Relaxed point defects in Cd5In6Al4S20 (I-4)

Each is one defect in a periodic cell, named by the atoms that it adds and removes. Nearby atoms may have rearranged, and its site needn't be the most stable one. Unless it was free, the lattice is the bulk crystal's, which may come from another functional.

Na in place of one Cd atom (Al8Cd9In12NaS40, charge +1), loosely relaxed in r2SCAN+rVV10:
70
Lattice="0 0 10.9102 12.4052 0 0 0 12.4052 0" pbc="T T T"
In 6.22 6.293 0.131
Cd 12.333 12.299 0.056
S 6.963 9.806 0.687
S 5.359 2.031 1.209
Na 4.559 11.044 1.187
S 2.061 0.604 1.326
S 9.51 2.941 1.322
S 11.933 7.845 1.301
S 2.775 9.216 1.342
S 0.385 4.413 1.361
S 10.187 11.648 1.355
S 4.41 5.438 1.532
S 8.085 6.859 1.602
In 1.242 2.514 2.682
In 8.799 4.822 2.745
In 3.555 7.421 2.735
In 11.154 9.745 2.651
In 5.977 0.891 3.226
S 11.655 1.727 3.909
S 0.749 10.564 3.866
S 5.547 8.315 3.961
S 4.304 11.703 4.031
S 8.21 0.925 4.106
S 3.16 3.237 4.099
S 6.818 4.082 4.09
S 10.622 5.73 4.129
S 1.714 6.526 4.109
S 9.232 9.068 4.065
Cd 6.155 6.253 5.318
Al 4.947 9.941 5.404
Cd 8.651 11.145 5.391
In 0.022 12.329 5.412
Cd 11.237 3.677 5.478
Al 2.481 4.924 5.474
Al 9.885 7.4 5.456
Cd 1.22 8.629 5.455
Cd 3.625 1.26 5.644
Al 7.559 2.556 5.583
S 5.829 1.816 6.843
S 4.168 5.66 6.795
S 8.159 6.784 6.818
S 11.566 8.05 6.818
S 3.307 9.274 6.793
S 6.581 10.661 6.777
S 9.196 3.187 6.948
S 0.873 4.184 6.875
S 10.611 11.618 6.908
S 1.699 0.665 7.057
In 4.962 3.748 8.148
In 0.009 6.131 8.139
In 7.564 8.814 8.085
In 9.935 1.184 8.214
In 2.592 11.106 8.328
S 9.623 9.41 9.283
S 6.924 4.58 9.398
S 1.923 7.019 9.43
S 7.998 0.312 9.484
S 3 3.022 9.452
S 10.492 5.286 9.459
S 0.564 10.31 9.515
S 11.86 1.965 9.552
S 4.451 12.047 9.575
S 5.944 8.727 10.116
Al 8.752 10.934 10.67
Al 3.622 1.316 10.753
Cd 7.499 2.466 10.766
Cd 9.9 7.358 10.802
Al 11.18 3.663 10.875
Cd 2.431 5.033 10.902
Al 1.181 8.603 10.868

Na in place of one Cd atom (Al8Cd9In12NaS40, charge +3), loosely relaxed in r2SCAN+rVV10:
70
Lattice="0 0 10.9102 12.4052 0 0 0 12.4052 0" pbc="T T T"
Al 11.134 3.779 0.015
Cd 9.826 7.385 0.012
Al 8.773 11.245 0.026
Al 1.169 8.633 0.06
In 6.193 5.667 0.427
Al 3.694 1.934 0.54
Na 4.845 10.205 0.578
S 10.483 11.946 1.315
S 9.505 3.086 1.418
S 0.355 4.521 1.384
S 11.844 7.989 1.374
S 2.139 0.765 1.544
S 5.661 1.972 1.462
S 4.142 5.231 1.539
S 2.695 9.213 1.545
S 7.256 10.511 1.467
S 7.867 6.934 1.595
In 11.07 9.959 2.65
In 1.134 2.69 2.848
In 3.474 7.298 2.785
In 6.413 12.361 2.789
In 8.765 4.953 2.869
S 5.563 8.148 3.867
S 0.676 10.691 3.901
S 4.301 11.597 3.871
S 11.594 1.835 4.049
S 8.228 0.911 4.135
S 6.784 4.144 4.13
S 1.624 6.407 4.124
S 9.17 9.191 4.145
S 3.124 3.289 4.193
S 10.634 5.869 4.152
Al 4.735 9.789 5.122
Cd 0.911 8.562 5.206
Cd 3.803 1.176 5.384
Cd 6.091 6.213 5.435
Cd 8.987 11.342 5.424
In 0.064 0.049 5.503
Al 7.47 2.51 5.538
Al 9.87 7.503 5.5
Cd 11.16 3.82 5.58
Al 2.44 4.923 5.602
S 3.134 8.961 6.446
S 6.417 10.556 6.649
S 8.174 6.779 6.832
S 5.81 1.716 6.866
S 9.09 3.217 6.931
S 4.128 5.639 6.94
S 11.487 8.192 6.905
S 1.946 0.635 7.034
S 0.807 4.246 7.004
S 10.759 11.67 7.118
In 2.486 10.81 7.854
In 4.983 3.663 8.133
In 9.957 1.312 8.243
In 12.318 6.237 8.181
In 7.636 8.685 8.21
S 5.326 10.784 8.446
S 5.26 8.816 9.093
S 6.959 4.546 9.362
S 1.865 7.108 9.444
S 8.015 0.4 9.479
S 11.875 2.152 9.545
S 10.406 5.386 9.506
S 3.101 2.845 9.551
S 9.442 9.531 9.562
S 0.839 10.443 9.614
Cd 2.257 5.007 10.708
Cd 7.608 2.483 10.787
Cd 0.174 0.136 10.896

Na in place of one Cd atom (Al8Cd9In12NaS40, atomic moments summing to 0.6 μB), relaxed in r2SCAN+rVV10:
70
Lattice="0 0 10.9102 12.4052 0 0 0 12.4052 0" pbc="T T T"
In 6.229 6.286 0.125
Cd 12.338 12.295 0.078
S 6.937 9.812 0.67
S 5.38 1.936 1.045
S 2.066 0.633 1.296
S 9.504 2.951 1.298
S 11.969 7.858 1.336
S 2.888 9.24 1.26
Na 4.642 11.222 1.308
S 0.393 4.409 1.351
S 10.181 11.639 1.354
S 4.413 5.432 1.527
S 8.089 6.863 1.604
In 1.245 2.514 2.687
In 8.815 4.824 2.742
In 3.583 7.449 2.71
In 11.137 9.751 2.672
In 5.724 1.342 3.445
S 0.756 10.562 3.84
S 11.649 1.721 3.893
S 5.556 8.284 3.982
S 8.183 0.928 4.073
S 6.876 4.106 4.137
S 10.646 5.731 4.123
S 1.735 6.54 4.078
S 9.222 9.072 4.078
S 4.238 11.601 4.083
S 3.114 3.206 4.163
Cd 6.17 6.252 5.344
Cd 8.582 11.205 5.346
Al 9.898 7.404 5.445
Cd 1.25 8.636 5.436
Al 4.898 9.917 5.409
In 0.009 12.315 5.392
Cd 11.224 3.661 5.472
Al 2.476 4.945 5.472
Al 7.597 2.488 5.59
Cd 3.667 1.14 5.688
S 4.163 5.667 6.796
S 8.195 6.77 6.821
S 11.583 8.064 6.798
S 3.297 9.194 6.844
S 6.566 10.612 6.777
S 5.86 1.816 6.911
S 0.852 4.221 6.863
S 10.594 11.585 6.875
S 9.213 3.167 6.971
S 1.669 0.637 7.056
In 4.963 3.751 8.149
In 0.005 6.157 8.145
In 7.583 8.8 8.081
In 9.969 1.148 8.2
In 2.554 11.058 8.315
S 9.634 9.391 9.299
S 2.949 3.025 9.372
S 6.932 4.607 9.373
S 8.027 0.289 9.458
S 10.498 5.298 9.467
S 1.917 7.016 9.453
S 0.533 10.294 9.535
S 11.87 1.957 9.557
S 4.397 12 9.556
S 5.954 8.709 10.099
Al 3.615 1.331 10.68
Cd 7.501 2.454 10.718
Al 8.745 10.921 10.67
Cd 9.931 7.36 10.836
Al 11.184 3.661 10.869
Cd 2.45 5.001 10.884
Al 1.208 8.619 10.892

Na in place of one Cd atom (Al8Cd9In12NaS40, charge +2, atomic moments summing to 0.6 μB), relaxed in r2SCAN+rVV10:
70
Lattice="0 0 10.9102 12.4052 0 0 0 12.4052 0" pbc="T T T"
In 6.229 6.252 0.14
Cd 12.315 12.315 0.081
S 6.913 9.81 0.652
S 5.356 2.06 1.191
S 2.064 0.607 1.328
S 9.506 2.954 1.329
S 11.936 7.838 1.316
S 2.767 9.188 1.32
Na 4.517 11.108 1.29
S 0.387 4.415 1.363
S 10.163 11.647 1.366
S 4.378 5.464 1.522
S 8.076 6.877 1.608
In 11.118 9.738 2.648
In 1.256 2.526 2.687
In 8.8 4.829 2.759
In 3.554 7.405 2.805
In 5.959 1.004 3.266
S 0.764 10.519 3.825
S 11.669 1.722 3.9
S 5.544 8.342 3.962
S 8.212 0.941 4.109
S 3.178 3.252 4.099
S 6.817 4.079 4.104
S 10.63 5.731 4.13
S 1.687 6.526 4.12
S 9.217 9.063 4.072
S 4.317 11.747 4.055
Cd 6.153 6.262 5.319
Al 4.946 9.972 5.415
Cd 8.645 11.163 5.382
In 0.047 12.325 5.382
Cd 11.237 3.672 5.48
Al 2.487 4.927 5.484
Al 9.887 7.396 5.458
Cd 1.22 8.626 5.484
Al 7.58 2.556 5.603
Cd 3.63 1.291 5.672
S 4.167 5.678 6.801
S 8.161 6.769 6.816
S 11.56 8.06 6.828
S 3.308 9.286 6.801
S 6.586 10.675 6.788
S 5.839 1.821 6.862
S 0.877 4.183 6.877
S 10.635 11.597 6.88
S 9.215 3.184 6.968
S 1.693 0.666 7.053
In 4.974 3.764 8.146
In 0.003 6.13 8.133
In 7.57 8.812 8.056
In 9.962 1.162 8.201
In 2.578 11.111 8.33
S 9.614 9.395 9.293
S 3 3.011 9.426
S 6.941 4.58 9.394
S 1.933 7.027 9.423
S 8.007 0.308 9.469
S 10.495 5.285 9.459
S 0.538 10.33 9.517
S 11.866 1.963 9.561
S 4.44 12.008 9.619
S 5.942 8.694 10.111
Al 8.754 10.939 10.659
Al 3.619 1.324 10.753
Cd 7.512 2.454 10.761
Cd 9.898 7.339 10.803
Al 1.119 8.595 10.827
Al 11.179 3.661 10.88
Cd 2.409 5.011 10.873

Na in place of one Cd atom (Al16Cd19In24NaS80, charge -1), relaxed in r2SCAN+rVV10:
140
Lattice="0 12.4052 -10.9102 12.4052 0 -10.9102 -12.4052 0 -10.9102" pbc="T T T"
S 0.747 10.611 -28.822
Cd 1.203 8.665 -27.279
Cd -3.734 11.182 -27.32
S -0.83 8.138 -25.853
S 3.278 9.269 -25.918
S -5.805 10.643 -25.944
S -1.771 11.646 -25.772
In -4.978 8.751 -24.589
In -0.007 6.204 -24.545
In 2.534 11.178 -24.53
S 5.42 7.968 -23.355
S -1.953 5.434 -23.237
S 1.931 7.037 -23.244
S -3.074 9.508 -23.198
S 0.601 10.354 -23.209
S -7.959 12.027 -23.168
S 4.427 12.008 -23.178
Al -1.26 3.748 -21.88
Cd 2.443 4.978 -21.841
Cd -2.473 7.452 -21.827
Al 1.252 8.675 -21.841
Cd 4.954 9.932 -21.814
Cd -7.428 9.963 -21.801
Al 8.658 11.144 -21.761
Al -3.73 11.154 -21.8
S -2.913 3.088 -20.466
S 0.38 4.446 -20.473
S -0.397 7.978 -20.464
S -9.492 9.318 -20.466
S 2.149 0.594 -20.382
S 2.898 9.332 -20.443
S -5.368 10.474 -20.397
S 6.972 10.451 -20.404
S -2.051 11.804 -20.432
S 10.258 11.811 -20.383
S 4.418 5.443 -20.301
S -4.437 6.985 -20.285
S 7.988 6.963 -20.301
In 1.265 2.519 -19.183
In 11.143 9.887 -19.183
In -3.656 4.979 -19.074
In -8.748 7.426 -19.074
In 3.655 7.427 -19.052
In -1.227 9.871 -19.111
In 6.203 12.397 -19.096
S -0.745 1.795 -17.913
S 0.76 10.634 -17.869
S -4.276 0.838 -17.79
S -5.595 4.157 -17.757
S 6.802 4.154 -17.76
S -6.81 8.248 -17.756
S 5.604 8.251 -17.76
S -8.128 11.567 -17.79
S 4.268 11.575 -17.788
S 3.135 3.305 -17.733
S -1.771 5.82 -17.717
S -10.633 6.585 -17.717
S 1.763 6.599 -17.697
S -3.136 9.127 -17.723
S 9.272 9.101 -17.733
In 0 0 -16.407
Cd 3.735 1.223 -16.41
Al -4.942 2.48 -16.39
Al 7.464 2.479 -16.392
Cd -1.202 3.74 -16.369
Cd -6.202 6.202 -16.366
Cd 6.203 6.203 -16.365
Al -7.462 9.926 -16.39
Al 4.942 9.927 -16.392
Cd -3.74 11.203 -16.362
Al -9.925 4.943 -16.341
Al 2.48 4.942 -16.338
Al -2.479 7.462 -16.341
Al 9.927 7.464 -16.339
Cd 1.224 8.671 -16.321
S -6.585 1.772 -15.015
S 5.807 1.763 -15.034
S -3.277 3.137 -15.008
S 9.101 3.133 -14.997
S -8.247 5.595 -14.975
S 4.155 5.604 -14.969
S -4.157 6.81 -14.975
S 8.252 6.802 -14.97
S 3.305 9.272 -14.998
S -5.819 10.634 -15.015
S 1.772 0.759 -14.862
S -11.567 4.277 -14.941
S 0.831 4.268 -14.943
S -0.838 8.129 -14.941
S -1.794 11.658 -14.819
In -7.425 3.657 -13.658
In 4.979 3.655 -13.679
In -4.979 8.748 -13.658
In -2.533 1.228 -13.621
In 0.008 6.202 -13.635
In 9.887 1.262 -13.548
In 2.519 11.143 -13.548
S -5.42 4.438 -12.445
S 6.964 4.418 -12.429
S 5.443 7.987 -12.429
S -4.426 0.398 -12.268
S 7.959 0.379 -12.258
S -0.6 2.051 -12.298
S 11.812 2.147 -12.349
S -9.317 2.914 -12.265
S 3.075 2.898 -12.288
S -1.93 5.368 -12.334
S 1.954 6.972 -12.327
S -3.087 9.492 -12.265
S 0.594 10.258 -12.348
Al 1.262 8.657 -10.97
Cd 0.001 0 -10.91
Al -8.656 1.262 -10.85
Al 3.731 1.252 -10.89
Cd 7.429 2.442 -10.891
Cd -4.952 2.474 -10.904
Al -1.251 3.731 -10.931
Cd 2.474 4.954 -10.917
In -6.202 6.203 -10.911
In 6.203 6.203 -10.909
Cd -2.442 7.428 -10.931
S 0.398 4.428 -9.554
S -0.379 7.96 -9.563
S 2.052 0.601 -9.522
S 5.369 1.931 -9.487
S -6.97 1.954 -9.494
S -2.897 3.075 -9.533
S 4.438 5.42 -9.376
In -6.201 0.008 -8.186
In 1.228 2.535 -8.201
In -3.654 4.978 -8.142
S -0.759 1.772 -6.959
S -4.267 0.83 -6.878
S 3.137 3.278 -6.813
S -1.762 5.806 -6.786
Cd 3.74 1.203 -5.452
In 0.001 0 -5.413
Cd -1.223 3.734 -5.411
S 1.796 0.747 -3.909
Na 0.001 0.001 0
